Relaxed point defects in Li4NaK27Si32 (R3)

Each is one defect in a periodic cell, named by the atoms that it adds and removes. Nearby atoms may have rearranged, and its site needn't be the most stable one. Unless it was free, the lattice is the bulk crystal's, which may come from another functional.

K in place of one Si atom (K28Li4NaSi31, charge +2, atomic moments summing to 0.3 μB), relaxed in r2SCAN+rVV10:
64
Lattice="-8.7678 5.0621 7.1848 -8.7678 -5.0621 -7.1848 0 -10.1242 7.1848" pbc="T T T"
Si -8.604 -6.469 -4.753
Si -10.01 -4.438 -4.725
Si -7.718 -4.329 -4.58
K -7.968 -7.389 -1.025
K -11.187 -4.566 -1.021
K -7.149 -3.191 -1.003
Si -10.973 -9.035 -0.775
Si -4.226 -4.985 -0.777
Si -11.112 -1.143 -0.765
K -7.397 -11.725 0.044
K -15.226 -2.948 0.013
K -3.681 -0.517 0.047
Li -0.036 -0.051 0.005
Si -10.744 -7.37 0.982
Si -5.779 -5.608 0.987
Si -9.79 -2.18 0.993
Si -9.6 -9.449 1.137
Si -4.538 -3.584 1.135
Si -12.162 -2.133 1.14
Si -11.967 -9.418 1.419
Si -3.394 -5.658 1.413
Si -10.951 -0.098 1.429
K -8.772 -5.056 2.37
K -6.674 -8.494 2.539
K -12.796 -5.154 2.54
K -6.832 -1.536 2.539
K -3.136 -8.695 3.303
K -14.733 -8.119 3.307
K -8.422 1.626 3.297
K -13.192 -12.514 3.62
K -0.067 -5.152 3.615
K -9.142 -11.526 3.688
K -2.946 -2.121 3.676
K -14.198 -1.541 3.688
K -12.976 2.509 3.653
K -10.715 -8.415 4.339
K -4.872 -5.064 4.334
K -10.712 -1.694 4.344
Si -6.596 -10.02 5.533
Si -14.149 -4.475 5.541
Si -5.556 -0.719 5.528
Na -8.766 -5.068 5.637
Si -5.317 -8.03 5.765
Si -7.696 -7.866 5.804
Si -13.07 -6.58 5.78
Si -11.734 -4.602 5.807
Si -6.874 -2.746 5.802
Si -7.919 -0.601 5.759
Li -8.782 -10.074 7.045
Li -4.413 -2.565 7.039
Li -13.114 -2.547 7.044
K -13.892 -9.541 7.149
K -2.348 -7.242 7.113
K -10.079 1.583 7.12
Si -6.489 -8.848 7.674
Si -13.186 -5.147 7.683
Si -6.627 -1.21 7.67
K -10.424 -7.004 7.922
K -6.246 -5.528 7.91
K -9.626 -2.648 7.91
Si -8.756 -5.044 10.175
Si -9.918 -5.888 12.092
Si -7.492 -5.665 12.102
Si -8.907 -3.668 12.116

K in place of one Si atom (K28Li4NaSi31, charge -2, atomic moments summing to 0.3 μB), relaxed in r2SCAN+rVV10:
64
Lattice="-8.7678 5.0621 7.1848 -8.7678 -5.0621 -7.1848 0 -10.1242 7.1848" pbc="T T T"
Si -8.576 -6.406 -4.907
Si -10.012 -4.437 -4.897
Si -7.592 -4.171 -4.879
Si -8.75 -5.016 -2.972
K -7.932 -7.337 -0.713
K -11.261 -4.62 -0.683
K -7.151 -3.093 -0.747
Si -11.117 -1.114 -0.651
Si -4.262 -4.913 -0.609
Si -10.854 -8.989 -0.534
Li -4.416 -7.505 0.041
K -15.199 -3.111 0
K -7.446 -11.667 0.075
Li -13.126 -7.675 0.089
K -3.591 -0.571 0.066
Si -10.653 -7.364 1.248
Si -5.821 -5.439 1.213
Si -9.852 -2.124 1.18
Si -4.467 -3.495 1.308
Si -12.222 -2.021 1.259
Si -9.516 -9.454 1.399
Si -10.992 0.003 1.524
Si -3.421 -5.599 1.572
Si -11.88 -9.42 1.651
Na -8.811 -4.994 2.234
K -12.726 -5.07 2.736
K -6.854 -1.662 2.738
K -6.769 -8.242 2.832
K -3.182 -8.648 3.432
K -14.685 -8.05 3.4
K -17.184 -4.93 3.513
K -8.471 1.53 3.459
K -9.173 -11.669 3.839
K -14.344 -1.391 3.801
K -4.408 2.096 3.784
K -2.771 -1.997 3.865
K -10.57 -8.206 4.525
K -10.794 -1.629 4.472
K -4.704 -4.919 4.551
Si -5.522 -1.015 5.62
Si -6.565 -9.981 5.674
Si -14.191 -4.363 5.714
K -7.962 -4.143 5.784
Si -7.903 -0.775 5.848
Si -5.279 -8.001 6.017
Si -13.093 -6.455 5.959
Si -11.781 -4.47 6.082
Si -7.637 -7.836 6.17
K -13.926 -9.557 7.063
K -10.033 1.584 7.126
Li -17.501 -10.111 7.175
Li -8.777 -10.057 7.211
K -2.249 -7.189 7.197
Si -6.591 -1.4 7.782
Si -6.376 -9.018 7.893
Si -13.325 -5.053 7.886
K -10.401 -6.863 7.954
K -9.661 -2.487 8.145
K -6.107 -5.742 8.414
Si -8.81 -5 10.159
K -13.159 -7.553 10.735
Si -7.51 -5.658 12.045
Si -9.931 -5.841 12.092
Si -8.882 -3.623 12.093

Na in place of one Si atom (K27Li4Na2Si31, charge +3), relaxed in r2SCAN+rVV10:
64
Lattice="-8.7678 5.0621 7.1848 -8.7678 -5.0621 -7.1848 0 -10.1242 7.1848" pbc="T T T"
Si -8.68 -6.401 -4.703
Si -9.967 -4.468 -4.722
Si -7.647 -4.32 -4.701
K -7.901 -7.45 -0.996
K -11.268 -4.611 -1.007
K -7.134 -3.131 -1.004
Si -10.945 -8.948 -0.776
Si -4.309 -5.017 -0.778
Si -11.051 -1.222 -0.781
K -15.226 -2.978 0.049
K -7.354 -11.693 0.059
K -3.725 -0.509 0.061
Si -10.639 -7.326 1.014
Si -5.867 -5.544 1.021
Si -9.803 -2.309 1.006
Si -9.595 -9.459 1.126
Si -4.537 -3.575 1.11
Si -12.173 -2.144 1.113
Si -11.959 -9.316 1.424
Si -3.484 -5.694 1.426
Si -10.864 -0.171 1.422
Na -8.769 -5.057 1.717
K -6.711 -8.413 2.576
K -12.699 -5.164 2.568
K -6.893 -1.615 2.563
K -3.175 -8.713 3.337
K -14.73 -8.076 3.336
K -8.395 1.607 3.334
K -13.257 -12.44 3.64
K -0.112 -5.248 3.634
K -9.092 -11.476 3.679
K -3.049 -2.139 3.671
K -14.157 -1.58 3.673
K -12.943 2.532 3.653
K -10.678 -8.387 4.347
K -4.925 -5.053 4.347
K -10.693 -1.755 4.336
Na -8.764 -5.079 5.222
Si -6.571 -9.999 5.544
Si -14.132 -4.499 5.535
Si -5.595 -0.707 5.533
Si -5.31 -8.005 5.807
Si -7.687 -7.86 5.834
Si -13.046 -6.591 5.811
Si -11.724 -4.61 5.828
Si -6.894 -2.74 5.827
Si -7.95 -0.606 5.799
Li -8.745 -10.109 7.058
K -13.782 -9.54 7.127
K -2.385 -7.157 7.122
Li -13.144 -2.564 7.057
Li -4.409 -2.519 7.054
K -10.142 1.51 7.11
Si -6.491 -8.843 7.707
Si -13.177 -5.14 7.704
Si -6.634 -1.214 7.699
K -10.354 -6.997 7.892
K -6.306 -5.472 7.887
K -9.653 -2.725 7.882
Si -8.774 -5.053 10.264
Si -9.91 -5.894 12.186
Si -7.477 -5.638 12.18
Si -8.913 -3.656 12.19
Li -8.762 -5.065 14.344

Si in place of one K atom (K26Li4NaSi33, charge +1), relaxed in r2SCAN+rVV10:
64
Lattice="-8.7678 5.0621 7.1848 -8.7678 -5.0621 -7.1848 0 -10.1242 7.1848" pbc="T T T"
Si -8.574 -6.495 -4.939
Si -10.028 -4.535 -4.914
Si -7.609 -4.255 -4.931
Si -8.723 -5.101 -3.004
K -8.005 -7.279 -0.562
Si -4.126 -4.978 -0.596
K -11.058 -4.652 -0.605
K -7.15 -3.242 -0.624
Si -11.209 -1.268 -0.633
Si -10.899 -9.047 -0.547
K -15.148 -2.883 -0.062
Li -13.103 -7.667 0.039
K -3.651 -0.632 0.02
Li -8.84 -0.01 -0.014
K -7.52 -11.761 0.094
Li -4.273 -7.475 0.078
Si -9.883 -2.081 1.236
Si -5.587 -5.618 1.272
Si -4.365 -3.597 1.328
Si -9.63 -9.618 1.395
Si -10.741 -7.521 1.354
Si -12.26 -2.066 1.354
Si -11.12 0.025 1.426
Si -3.162 -5.639 1.548
Si -12.002 -9.598 1.563
K -12.583 -5.074 2.615
K -6.847 -1.725 2.711
K -6.979 -8.243 2.829
K -8.727 1.822 2.915
K -14.703 -8.173 3.259
K -3.16 -8.598 3.41
K -0.134 -4.995 3.529
K -4.398 2.274 3.591
K -2.744 -2.035 3.84
K -14.358 -1.314 3.816
K -9.127 -11.829 3.872
K -10.661 -1.54 4.422
K -4.724 -5.032 4.538
K -10.694 -8.633 4.603
Na -8.596 -5.195 5.282
Si -6.636 -10.097 5.596
Si -5.4 -0.778 5.621
Si -14.05 -4.431 5.704
Si -7.76 -0.572 5.78
Si -5.363 -8.098 5.852
Si -13.03 -6.538 5.895
Si -11.673 -4.516 6.042
Si -6.776 -2.749 6.005
Si -7.74 -7.974 6.084
K -13.981 -9.618 7.042
K -9.969 1.649 7.027
K -2.351 -7.33 7.14
Si -11.225 -6.383 7.54
Si -6.397 -9.036 7.786
Si -6.518 -1.097 7.765
Si -13.242 -5.091 7.866
K -9.454 -2.623 7.942
K -6.326 -5.661 8.043
Si -8.88 -4.983 10.099
K -12.912 -7.62 10.687
Si -7.534 -5.678 11.949
Si -8.847 -3.604 12.05
Si -9.955 -5.778 12.065
Li -8.754 -5.072 14.327

Si in place of one K atom (K26Li4NaSi33, charge +3), relaxed in r2SCAN+rVV10:
64
Lattice="-8.7678 5.0621 7.1848 -8.7678 -5.0621 -7.1848 0 -10.1242 7.1848" pbc="T T T"
Si -7.565 -4.184 -5.124
Si -8.418 -6.549 -4.849
Si -9.91 -4.681 -4.819
Si -8.23 -5.054 -3.045
K -11.045 -4.613 -0.82
Si -11.521 -1.02 -0.788
Si -10.711 -9.202 -0.723
K -7.767 -7.319 -0.547
Si -4.076 -4.886 -0.52
K -7.103 -3.333 -0.369
K -7.431 -11.382 -0.221
K -3.798 -0.75 0.049
Si -13.255 -1.813 0.533
Si -15.527 -1.043 0.658
Si -10.702 -7.495 1.026
Si -9.564 -9.56 1.335
Si -11.929 -9.579 1.364
Si -5.447 -5.641 1.358
Si -11.062 -2.16 1.428
Si -11.79 0.064 1.388
Si -4.223 -3.609 1.482
Si -3.012 -5.65 1.55
K -12.675 -4.95 2.438
K -6.778 -8.447 2.733
K -6.721 -1.829 2.773
K -14.455 -8.077 3.068
K -3.147 -8.643 3.34
K -8.828 1.408 3.309
K -17.248 -4.972 3.459
K -4.675 -12.547 3.573
K -9.369 -11.768 3.768
K -13.968 -1.337 3.812
K -2.672 -2.147 3.941
K -5.076 2.24 4.127
K -10.679 -8.387 4.256
K -4.678 -5.168 4.556
K -10.632 -1.511 4.682
Na -8.695 -5.043 4.897
Si -12.864 -6.26 5.51
Si -13.972 -4.181 5.531
Si -6.92 -10.277 5.63
Si -5.334 -0.811 5.636
Si -7.68 -0.583 5.708
Si -5.488 -8.392 5.923
Si -7.843 -8.045 5.961
Si -11.574 -4.354 5.951
Si -6.731 -2.785 5.984
K -14.001 -8.846 6.539
Li -9.165 -10.148 7.1
Li -4.299 -2.653 7.099
Li -0.381 -9.946 7.229
K -2.397 -7.375 7.175
Li -12.951 -2.461 7.231
K -9.754 1.542 7.168
Si -13.176 -5.155 7.622
Si -6.532 -1.055 7.718
Si -6.74 -9.165 7.821
K -6.183 -5.753 7.794
K -10.408 -6.896 7.91
K -9.326 -2.811 8.036
Si -8.028 -5.477 10.568
Si -9.936 -5.828 12.111
Si -8.528 -3.855 12.19
Si -7.686 -6.167 12.796

Si in place of one K atom (K26Li4NaSi33, charge -1), relaxed in r2SCAN+rVV10:
64
Lattice="-8.7678 5.0621 7.1848 -8.7678 -5.0621 -7.1848 0 -10.1242 7.1848" pbc="T T T"
Li -8.748 -5.1 -7.134
Si -8.563 -6.559 -4.908
Si -10 -4.584 -4.81
Si -7.58 -4.33 -4.817
Si -8.696 -5.244 -2.924
Si -11.239 -1.294 -0.699
Si -4.056 -5.087 -0.574
K -11.048 -4.709 -0.631
K -7.044 -3.37 -0.638
Si -10.93 -9.115 -0.471
K -7.904 -7.511 -0.508
K -15.143 -2.917 -0.018
K -3.627 -0.66 0.039
Li -8.816 -0.034 -0.044
K -7.671 -11.768 0.219
Si -9.843 -2.158 1.107
Si -5.483 -5.743 1.283
Si -4.322 -3.668 1.335
Si -12.206 -2.146 1.308
Si -10.775 -7.522 1.369
Si -11.074 -0.059 1.376
Si -9.766 -9.658 1.545
Si -12.128 -9.538 1.625
Si -3.065 -5.675 1.573
K -12.701 -5.12 2.599
K -6.809 -1.552 2.609
K -6.997 -8.37 2.854
K -3.129 -8.628 3.37
K -14.66 -8.057 3.444
K -4.57 2.469 3.658
K -2.719 -2.133 3.865
K -14.293 -1.42 3.856
K -9.076 -11.872 3.958
K -10.616 -1.624 4.327
K -4.699 -5.076 4.506
Na -8.716 -5.177 4.621
K -10.784 -8.457 4.747
Si -11.569 -4.691 5.6
Si -13.996 -4.36 5.627
Si -5.371 -0.744 5.596
Si -6.594 -10.113 5.715
Si -7.737 -0.551 5.701
Si -5.336 -8.103 5.823
Si -6.754 -2.731 5.81
Si -7.712 -7.959 6.056
Si -13.092 -6.526 6.124
K -9.96 1.627 6.951
K -13.98 -9.594 7.135
Li -4.354 -2.608 7.195
K -2.428 -7.357 7.274
Li -12.862 -2.615 7.259
K -9.465 -2.779 7.714
Si -6.554 -1.199 7.685
Si -6.358 -8.898 7.824
Si -11.494 -5.62 7.77
K -6.444 -5.485 7.891
Si -13.8 -5.07 7.944
K -9.032 -7.862 9.632
Si -8.753 -4.751 10.248
K -12.996 -7.435 10.358
K -8.749 -0.072 10.695
Si -9.908 -5.718 12.082
Si -7.492 -5.629 12.076
Si -8.796 -3.559 12.278

Si in place of one K atom (K26Li4NaSi33, charge -3), relaxed in r2SCAN+rVV10:
64
Lattice="-8.7678 5.0621 7.1848 -8.7678 -5.0621 -7.1848 0 -10.1242 7.1848" pbc="T T T"
Si -8.668 -6.375 -4.813
Si -10.096 -4.397 -4.816
Si -7.662 -4.169 -4.823
K -13.409 -2.603 -3.012
Si -8.824 -4.957 -2.894
Si -4.084 -4.897 -0.697
Si -10.978 -9.116 -0.554
K -8.059 -7.295 -0.582
K -7.133 -3.241 -0.561
K -11.184 -4.473 -0.509
Si -11.092 -1.044 -0.534
Si -15.028 -3.91 -0.244
K -7.578 -11.736 0.043
Li -0.051 0.013 0.025
K -3.614 -0.619 0.078
Si -10.869 -7.459 1.231
Si -5.519 -5.606 1.162
Si -4.245 -3.61 1.308
Si -9.737 -1.93 1.294
Si -9.705 -9.532 1.421
Si -3.084 -5.681 1.376
Si -12.106 -1.948 1.42
Si -12.08 -9.539 1.585
Si -10.978 0.156 1.572
K -12.862 -4.991 2.599
K -6.849 -8.368 2.677
K -6.694 -1.759 2.733
K -3.18 -8.625 3.226
K -14.797 -8.163 3.295
K -17.358 -4.957 3.379
K -8.389 1.633 3.353
K -14.431 -1.47 3.761
K -9.178 -11.683 3.918
K -2.778 -2.013 3.93
K -4.723 -5.095 4.406
K -10.802 -8.384 4.492
Na -8.591 -4.947 4.518
K -10.647 -1.634 4.49
Si -6.558 -10.15 5.611
Si -14.38 -4.424 5.621
Si -5.318 -0.591 5.572
Si -5.34 -8.111 5.757
Si -13.263 -6.525 5.836
Si -7.715 -0.561 5.755
Si -7.711 -8.01 5.906
Si -11.946 -4.529 5.865
Si -6.594 -2.811 5.936
Li -13.127 -2.502 7.082
K -9.669 1.661 7.129
Li -8.747 -10.04 7.203
K -14.116 -9.927 7.166
K -2.45 -7.308 7.23
Li -4.413 -2.624 7.163
Si -6.385 -8.954 7.73
Si -13.412 -5.1 7.742
K -9.449 -2.803 7.71
K -10.441 -6.825 7.774
Si -6.616 -1.052 7.848
K -6.383 -5.595 7.858
Si -8.889 -5.01 10.129
K -13.139 -7.608 10.746
Si -7.617 -5.625 12.05
Si -9.019 -3.614 12.05
Si -10.026 -5.843 12.053

Si in place of one K atom (K26Li4NaSi33, charge +2, atomic moments summing to 0.4 μB), loosely relaxed in r2SCAN+rVV10:
64
Lattice="-8.7678 5.0621 7.1848 -8.7678 -5.0621 -7.1848 0 -10.1242 7.1848" pbc="T T T"
Si -7.515 -4.174 -5.185
Si -8.468 -6.676 -4.777
Si -9.873 -4.702 -4.823
Si -8.237 -5.021 -3.088
K -11.042 -4.619 -0.875
Si -11.509 -1.018 -0.8
Si -10.733 -9.173 -0.709
K -7.791 -7.301 -0.604
Si -4.074 -4.886 -0.519
K -7.118 -3.327 -0.41
K -7.426 -11.385 -0.208
K -3.773 -0.763 0.028
Si -13.218 -1.7 0.621
Si -15.582 -1.121 0.702
Si -10.705 -7.475 1.051
Si -9.563 -9.54 1.335
Si -5.473 -5.635 1.339
Si -11.929 -9.56 1.384
Si -11.003 -2.193 1.363
Si -11.691 0.083 1.388
Si -4.243 -3.609 1.479
Si -3.039 -5.651 1.563
K -12.674 -4.926 2.445
K -6.775 -8.433 2.72
K -6.769 -1.852 2.752
K -14.478 -8.086 3.099
K -8.818 1.402 3.309
K -3.115 -8.653 3.365
K -4.706 -12.539 3.486
K -17.269 -4.993 3.483
K -9.325 -11.794 3.739
K -13.996 -1.303 3.817
K -2.657 -2.152 3.904
K -5.084 2.271 4.224
K -10.694 -8.413 4.29
K -4.677 -5.167 4.552
K -10.664 -1.517 4.639
Na -8.692 -5.054 4.906
Si -12.888 -6.274 5.54
Si -13.965 -4.175 5.535
Si -6.911 -10.259 5.615
Si -5.35 -0.84 5.606
Si -7.699 -0.624 5.705
Si -5.467 -8.384 5.918
Si -11.57 -4.372 5.941
Si -7.823 -8.03 5.958
Si -6.732 -2.813 5.987
K -14.038 -8.865 6.644
Li -9.175 -10.145 7.116
Li -4.294 -2.645 7.105
Li -0.374 -9.946 7.217
K -2.369 -7.369 7.206
Li -12.953 -2.456 7.235
K -9.715 1.542 7.198
Si -13.165 -5.13 7.633
Si -6.524 -1.069 7.705
Si -6.726 -9.164 7.809
K -6.164 -5.761 7.812
K -10.391 -6.888 7.93
K -9.331 -2.815 8.053
Si -8.065 -5.48 10.539
Si -9.934 -5.868 12.084
Si -8.58 -3.827 12.152
Si -7.674 -6.065 12.793

Si in place of one Na atom (K27Li4Si33, charge +1), loosely relaxed in r2SCAN+rVV10:
64
Lattice="-8.7678 5.0621 7.1848 -8.7678 -5.0621 -7.1848 0 -10.1242 7.1848" pbc="T T T"
Si -8.614 -6.481 -4.864
Si -10.085 -4.539 -4.895
Si -7.659 -4.236 -4.885
K -13.211 -2.499 -3.487
Si -8.794 -5.062 -2.961
K -7.906 -7.449 -0.812
Si -10.97 -9.154 -0.72
Si -4.141 -4.966 -0.701
K -11.171 -4.637 -0.7
K -7.247 -3.21 -0.684
Si -11.197 -1.19 -0.577
Li -8.797 -15.156 0.027
Li -13.09 -7.631 -0.041
K -3.897 -0.429 0.042
K -7.229 -11.664 0.099
Li -4.321 -7.528 0.093
K -15.229 -2.928 0.131
Li -8.932 -0.058 0.104
Si -10.674 -7.567 1.097
Si -5.643 -5.546 1.11
Si -9.6 -9.671 1.178
Si -4.417 -3.523 1.192
Si -9.931 -2.211 1.225
Si -12.293 -2.116 1.325
Si -11.968 -9.594 1.461
Si -3.227 -5.568 1.476
Si -11.081 -0.099 1.613
K -12.126 -5.14 2.658
K -7.453 -7.658 2.787
K -7.028 -2.038 2.79
K -3.262 -8.576 3.406
K -14.651 -8.066 3.367
K -0.248 -5.126 3.472
K -8.411 1.566 3.519
K -13.022 2.288 3.63
K -9.236 -11.802 3.764
K -2.829 -2.039 3.792
K -14.366 -1.397 3.802
K -10.76 -8.712 4.427
K -4.93 -4.96 4.39
K -10.687 -1.87 4.508
Si -9.118 -5.648 5.091
Si -7.089 -9.692 5.479
Si -13.434 -4.329 5.482
Si -5.531 -0.702 5.566
Si -5.606 -7.885 5.814
Si -12.915 -6.62 5.897
Si -7.878 -0.608 5.946
Si -6.804 -2.732 6.013
Si -7.938 -7.513 6.114
Si -11.203 -4.967 6.061
K -2.348 -7.345 7.087
K -10.057 1.74 7.076
K -13.964 -9.592 7.153
Si -6.768 -8.739 7.767
Si -12.856 -5.149 7.768
Si -6.479 -1.149 7.807
K -9.506 -2.752 7.944
K -6.332 -5.376 7.979
K -10.324 -7.091 8.302
Si -8.739 -4.99 10.203
Si -9.983 -5.744 12.088
Si -7.54 -5.648 12.147
Si -8.838 -3.579 12.115

Si in place of one Na atom (K27Li4Si33, charge -1), relaxed in r2SCAN+rVV10:
64
Lattice="-8.7678 5.0621 7.1848 -8.7678 -5.0621 -7.1848 0 -10.1242 7.1848" pbc="T T T"
Si -8.629 -6.443 -4.855
Si -10.063 -4.473 -4.848
Si -7.64 -4.211 -4.84
K -8.801 -10.051 -3.562
Si -8.79 -5.056 -2.927
K -11.381 -4.575 -0.791
Si -11.068 -9.17 -0.737
K -7.163 -3.283 -0.654
Si -11.238 -1.055 -0.733
K -8.01 -7.334 -0.609
Si -4.155 -4.932 -0.57
Li -8.778 -0.07 -0.079
K -7.299 -11.597 0.016
K -15.21 -2.986 0.113
Li -17.469 0.026 0.056
K -3.624 -0.635 0.158
Si -9.967 -2.13 1.031
Si -10.928 -7.548 1.052
Si -9.747 -9.605 1.218
Si -5.67 -5.59 1.209
Si -12.315 -1.947 1.215
Si -12.126 -9.635 1.41
Si -4.439 -3.573 1.372
Si -11.007 0.036 1.433
Si -3.268 -5.626 1.599
K -6.826 -8.4 2.679
K -7.189 -2.237 2.742
K -11.592 -4.842 2.858
K -14.57 -8.018 3.313
K -8.362 1.547 3.315
K -3.102 -8.701 3.416
K -4.307 -12.564 3.669
K -9.109 -11.713 3.846
K -2.846 -2.039 3.833
K -14.364 -1.354 3.834
K -10.61 -8.356 4.331
K -10.802 -1.557 4.404
K -5.142 -5.109 4.466
Si -9.106 -4.565 5.434
Si -13.946 -4.266 5.545
Si -5.763 -0.95 5.46
Si -6.447 -10.289 5.6
Si -7.662 -8.189 5.839
Si -5.297 -8.212 5.842
Si -12.842 -6.359 5.779
Si -8.031 -0.552 5.897
Si -7.303 -2.835 6.006
Si -11.531 -4.397 6.077
K -13.909 -9.364 7.123
K -2.292 -7.38 7.066
Li -4.54 -2.661 7.104
Li -13.064 -2.446 7.211
K -10.077 1.68 7.182
Si -6.445 -9.112 7.738
K -6.579 -5.644 7.714
Si -6.703 -1.256 7.745
K -10.183 -6.897 7.783
Si -13.106 -5.051 7.776
K -9.608 -2.704 8.244
Si -8.668 -5.144 10.23
K -4.429 -7.357 10.651
Si -8.735 -3.655 12.089
Si -9.838 -5.835 12.179
Si -7.403 -5.697 12.163

Si in place of one Na atom (K27Li4Si33, charge -3), relaxed in r2SCAN+rVV10:
64
Lattice="-8.7678 5.0621 7.1848 -8.7678 -5.0621 -7.1848 0 -10.1242 7.1848" pbc="T T T"
Li -8.771 -5.05 -7.138
Si -8.647 -6.446 -4.843
Si -10.042 -4.444 -4.826
Si -7.616 -4.236 -4.831
Si -8.765 -5.057 -2.917
Si -11.001 -9.227 -0.681
K -8.049 -7.383 -0.56
Si -4.068 -4.998 -0.599
K -11.089 -4.491 -0.561
Si -11.203 -0.98 -0.618
K -7.122 -3.357 -0.531
Li -8.753 -0.03 -0.019
K -7.583 -11.703 0.079
K -15.125 -2.736 0.121
K -3.563 -0.718 0.129
Si -10.884 -7.571 1.095
Si -5.554 -5.715 1.178
Si -9.871 -2.02 1.152
Si -9.807 -9.657 1.354
Si -12.189 -9.612 1.412
Si -4.326 -3.691 1.388
Si -12.213 -1.895 1.354
Si -3.147 -5.756 1.523
Si -10.969 0.117 1.542
K -6.876 -8.478 2.683
K -6.88 -1.814 2.726
K -12.303 -4.971 2.771
K -3.103 -8.742 3.234
K -14.706 -8.167 3.195
K -8.4 1.656 3.257
K -4.388 -12.608 3.609
K -17.398 -5.101 3.656
K -2.817 -2.026 3.926
K -14.357 -1.425 3.916
K -9.13 -11.673 3.956
K -10.66 -7.954 4.405
K -5.037 -5.146 4.418
K -10.572 -1.689 4.446
Si -9.699 -4.736 5.246
Si -14.294 -4.366 5.628
Si -5.304 -0.386 5.644
Si -6.409 -10.378 5.69
Si -5.303 -8.269 5.751
Si -13.42 -6.577 5.791
Si -7.682 -0.397 5.778
Si -7.668 -8.29 5.85
Si -6.604 -2.472 5.877
Si -11.872 -4.773 5.951
K -2.437 -7.393 7.12
Li -13.031 -2.628 7.14
Li -4.374 -2.528 7.098
K -9.95 1.587 7.148
K -13.955 -9.439 7.18
K -6.784 -5.535 7.413
Si -6.342 -9.069 7.749
Si -6.407 -0.913 7.745
K -10.36 -6.887 7.772
Si -13.402 -5.222 7.785
K -9.35 -2.707 7.781
Si -8.727 -5.088 10.195
K -4.462 -7.483 10.775
Si -9.921 -5.875 12.103
Si -8.88 -3.668 12.1
Si -7.495 -5.657 12.151

Si in place of one Na atom (K27Li4Si33, charge -2, atomic moments summing to 0.4 μB), relaxed in r2SCAN+rVV10:
64
Lattice="-8.7678 5.0621 7.1848 -8.7678 -5.0621 -7.1848 0 -10.1242 7.1848" pbc="T T T"
Li -8.76 -5.046 -7.145
Si -8.646 -6.446 -4.85
Si -10.041 -4.445 -4.833
Si -7.615 -4.235 -4.84
K -4.383 -2.516 -3.53
Si -8.762 -5.055 -2.923
Si -10.989 -9.208 -0.672
K -8.045 -7.37 -0.572
Si -4.089 -4.996 -0.603
K -11.122 -4.487 -0.591
Si -11.2 -0.985 -0.617
K -7.134 -3.352 -0.531
Li -8.749 -0.027 -0.011
K -7.565 -11.706 0.072
K -15.137 -2.751 0.104
K -3.561 -0.705 0.123
Si -10.868 -7.556 1.106
Si -5.561 -5.688 1.203
Si -9.874 -2.021 1.152
Si -12.222 -1.899 1.349
Si -12.165 -9.602 1.425
Si -9.784 -9.645 1.353
Si -4.307 -3.682 1.384
Si -3.146 -5.757 1.511
Si -10.977 0.115 1.542
K -6.875 -8.457 2.696
K -6.865 -1.82 2.712
K -12.335 -4.973 2.751
K -14.695 -8.14 3.205
K -3.1 -8.73 3.254
K -8.383 1.645 3.269
K -17.486 -5.086 3.613
K -2.813 -2.009 3.922
K -14.367 -1.414 3.899
K -9.115 -11.698 3.952
K -10.662 -8.121 4.393
K -4.966 -5.144 4.435
K -10.606 -1.709 4.427
Si -9.744 -4.829 5.188
Si -14.296 -4.386 5.609
Si -5.362 -0.432 5.621
Si -6.425 -10.358 5.689
Si -5.295 -8.261 5.757
Si -13.311 -6.529 5.802
Si -7.737 -0.451 5.791
Si -7.66 -8.268 5.865
Si -6.612 -2.517 5.893
Si -11.896 -4.625 6.01
K -2.421 -7.387 7.122
Li -4.369 -2.524 7.114
K -9.959 1.594 7.135
K -13.944 -9.425 7.176
Li -13.115 -2.582 7.172
K -6.706 -5.557 7.471
Si -6.436 -0.941 7.746
Si -6.339 -9.06 7.753
K -10.355 -6.882 7.799
Si -13.396 -5.214 7.803
K -9.377 -2.754 7.773
Si -8.714 -5.077 10.181
K -4.444 -7.473 10.758
Si -9.894 -5.862 12.097
Si -7.47 -5.643 12.13
Si -8.863 -3.653 12.086

Si in place of one Li atom (K27Li3NaSi33, charge -1), relaxed in r2SCAN+rVV10:
64
Lattice="-8.7678 5.0621 7.1848 -8.7678 -5.0621 -7.1848 0 -10.1242 7.1848" pbc="T T T"
Si -8.656 -6.398 -4.854
Si -7.664 -4.173 -4.858
Si -10.077 -4.413 -4.822
K -4.322 -2.56 -3.268
Si -8.763 -5.015 -2.923
K -7.876 -7.388 -0.612
K -11.075 -4.579 -0.555
Si -11.123 -1.106 -0.604
Si -10.978 -9.069 -0.525
Si -4.177 -4.922 -0.516
K -7.146 -3.288 -0.493
Li -0.057 0.002 0.042
Li -13.155 -7.605 0.061
K -15.224 -2.87 0.121
K -3.634 -0.58 0.143
K -7.541 -11.79 0.162
Si -9.851 -2.051 1.25
Si -10.786 -7.466 1.292
Si -5.573 -5.573 1.31
Si -12.22 -1.982 1.327
Si -9.716 -9.584 1.424
Si -4.358 -3.491 1.454
Si -11.027 0.061 1.523
Si -12.092 -9.504 1.608
Si -3.197 -5.596 1.562
K -6.796 -8.395 2.661
K -12.711 -5 2.652
K -6.789 -1.672 2.723
K -3.198 -8.626 3.234
K -8.403 1.628 3.329
K -14.82 -8.087 3.36
K -13.072 -12.558 3.701
K -0.218 -5.14 3.657
K -14.377 -1.153 3.786
K -9.066 -11.715 3.941
K -2.779 -1.97 3.943
K -10.666 -1.505 4.447
K -10.756 -8.429 4.523
K -4.709 -5.022 4.486
Na -8.529 -5.129 4.824
Si -14.702 -4.798 5.442
Si -6.551 -10.114 5.649
Si -13.154 -6.585 5.744
Si -12.983 -3.21 5.71
Si -5.451 -0.649 5.707
Si -5.327 -8.081 5.818
Si -11.417 -4.958 5.751
Si -7.822 -0.552 5.83
Si -7.708 -7.987 5.926
Si -6.762 -2.685 5.945
K -13.971 -9.555 7.135
Li -8.768 -10.099 7.197
K -2.4 -7.28 7.192
K -10.033 1.628 7.183
Si -13.251 -4.888 7.468
K -9.698 -2.761 7.71
Si -6.419 -8.911 7.769
Si -6.627 -1.131 7.804
K -6.393 -5.54 7.9
K -10.421 -6.946 7.988
Si -8.818 -5.017 10.178
Si -9.993 -5.89 12.064
Si -7.567 -5.667 12.106
Si -8.976 -3.678 12.138
